Relaxed structures: V(110) on HfO2(101) (tetragonal zirconia structure)

The metal film is strained to fit the substrate, and the learned potential PET-MAD placed it. DFT then relaxed the substrate's upper half and the film's two nearest planes, with the rest of the film rigid.

The substrate's slab alone (18 Hf and 36 O atoms), relaxed in r2SCAN+rVV10:
54
Lattice="-6.2853 3.5686 0 -6.2853 -7.1372 0 0 0 26.834" pbc="T T F"
O -7.322 -5.54 5.5
O -7.322 -1.971 5.5
O -7.322 1.598 5.5
O -10.786 -3.613 5.749
O -4.501 -3.613 5.749
O -4.501 -0.045 5.749
Hf -5.469 -5.418 6.359
Hf -8.534 -3.506 6.448
Hf -5.469 -1.849 6.359
Hf -8.534 0.063 6.448
Hf -2.248 0.063 6.448
Hf -5.469 1.719 6.359
O -9.366 -5.347 7.045
O -9.366 -1.779 7.045
O -3.081 -1.779 7.045
O -6.664 -3.693 7.266
O -6.664 -0.125 7.266
O -0.379 -0.125 7.266
O -5.237 -5.47 8.417
O -5.237 -1.901 8.417
O -5.237 1.667 8.417
O -8.788 -3.569 8.719
O -8.788 0 8.719
O -2.503 0 8.719
Hf -6.492 -3.569 9.303
Hf -9.635 -1.784 9.303
Hf -3.35 -1.784 9.303
Hf -6.492 0 9.303
Hf -0.207 0 9.303
Hf -3.349 1.784 9.303
O -7.377 -5.362 9.909
O -7.379 -1.795 9.902
O -7.377 1.778 9.907
O -10.895 -3.672 10.183
O -4.608 -3.671 10.179
O -4.61 -0.106 10.186
O -9.488 -1.882 11.339
O -3.199 -1.89 11.345
O -3.199 1.684 11.342
O -6.742 -3.578 11.561
O -6.76 -0.014 11.562
O -0.463 -0.011 11.565
Hf -7.61 -5.324 12.142
Hf -10.675 -3.621 12.247
Hf -4.394 -3.623 12.246
Hf -7.623 -1.761 12.157
Hf -4.391 -0.059 12.25
Hf -7.616 1.81 12.151
O -5.34 -5.397 12.869
O -5.347 -1.826 12.87
O -5.335 1.74 12.865
O -8.798 -3.679 13.074
O -8.806 -0.139 13.089
O -2.517 -0.141 13.085

The substrate's slab alone (18 Hf and 36 O atoms), relaxed in r2SCAN+rVV10:
54
Lattice="-6.2853 3.5686 0 -6.2853 -7.1372 0 0 0 26.834" pbc="T T F"
O -7.322 -5.54 5.5
O -7.322 -1.971 5.5
O -7.322 1.598 5.5
O -10.786 -3.613 5.749
O -4.501 -3.613 5.749
O -4.501 -0.045 5.749
Hf -5.469 -5.418 6.359
Hf -8.534 -3.506 6.448
Hf -5.469 -1.849 6.359
Hf -8.534 0.063 6.448
Hf -2.248 0.063 6.448
Hf -5.469 1.719 6.359
O -9.366 -5.347 7.045
O -9.366 -1.779 7.045
O -3.081 -1.779 7.045
O -6.664 -3.693 7.266
O -6.664 -0.125 7.266
O -0.379 -0.125 7.266
O -5.237 -5.47 8.417
O -5.237 -1.901 8.417
O -5.237 1.667 8.417
O -8.788 -3.569 8.719
O -8.788 0 8.719
O -2.503 0 8.719
Hf -6.492 -3.569 9.303
Hf -9.635 -1.784 9.303
Hf -3.35 -1.784 9.303
Hf -6.492 0 9.303
Hf -0.207 0 9.303
Hf -3.349 1.784 9.303
O -7.376 -5.357 9.901
O -7.376 -1.789 9.901
O -7.376 1.78 9.901
O -10.897 -3.685 10.186
O -4.611 -3.685 10.186
O -4.611 -0.117 10.186
O -9.482 -1.906 11.343
O -3.196 -1.906 11.343
O -3.196 1.662 11.343
O -6.76 -3.57 11.559
O -6.76 -0.001 11.559
O -0.474 -0.001 11.559
Hf -7.607 -5.303 12.152
Hf -10.673 -3.631 12.246
Hf -4.387 -3.631 12.246
Hf -7.607 -1.734 12.152
Hf -4.387 -0.062 12.246
Hf -7.607 1.835 12.152
O -5.352 -5.398 12.861
O -5.352 -1.83 12.861
O -5.352 1.739 12.861
O -8.81 -3.742 13.096
O -8.81 -0.173 13.096
O -2.524 -0.173 13.096

The strained film alone (44 V atoms), relaxed in r2SCAN+rVV10:
44
Lattice="-6.2853 3.5686 0 -6.2853 -7.1372 0 0 0 26.834" pbc="T T F"
V -8.113 -5.151 15.439
V -5.256 -4.826 15.439
V -9.827 -3.204 15.439
V -6.97 -2.88 15.439
V -4.113 -2.556 15.439
V -8.684 -0.934 15.439
V -5.827 -0.609 15.439
V -2.97 -0.285 15.439
V -0.113 0.04 15.439
V -7.541 1.337 15.439
V -4.684 1.662 15.439
V -6.684 -4.989 17.458
V -11.255 -3.366 17.458
V -8.398 -3.042 17.458
V -5.541 -2.718 17.458
V -2.684 -2.393 17.458
V -10.113 -1.095 17.458
V -7.256 -0.771 17.458
V -4.399 -0.447 17.458
V -1.542 -0.122 17.458
V -6.113 1.5 17.458
V -3.256 1.824 17.458
V -8.112 -5.151 19.567
V -5.255 -4.826 19.567
V -9.826 -3.204 19.567
V -6.97 -2.88 19.567
V -4.113 -2.555 19.567
V -8.684 -0.933 19.567
V -5.827 -0.609 19.567
V -2.97 -0.284 19.567
V -0.113 0.04 19.567
V -7.541 1.338 19.567
V -4.684 1.662 19.567
V -6.684 -4.988 21.672
V -11.255 -3.366 21.672
V -8.398 -3.042 21.672
V -5.541 -2.717 21.672
V -2.684 -2.393 21.672
V -10.112 -1.095 21.672
V -7.255 -0.771 21.672
V -4.398 -0.446 21.672
V -1.541 -0.122 21.672
V -6.112 1.5 21.672
V -3.256 1.825 21.672
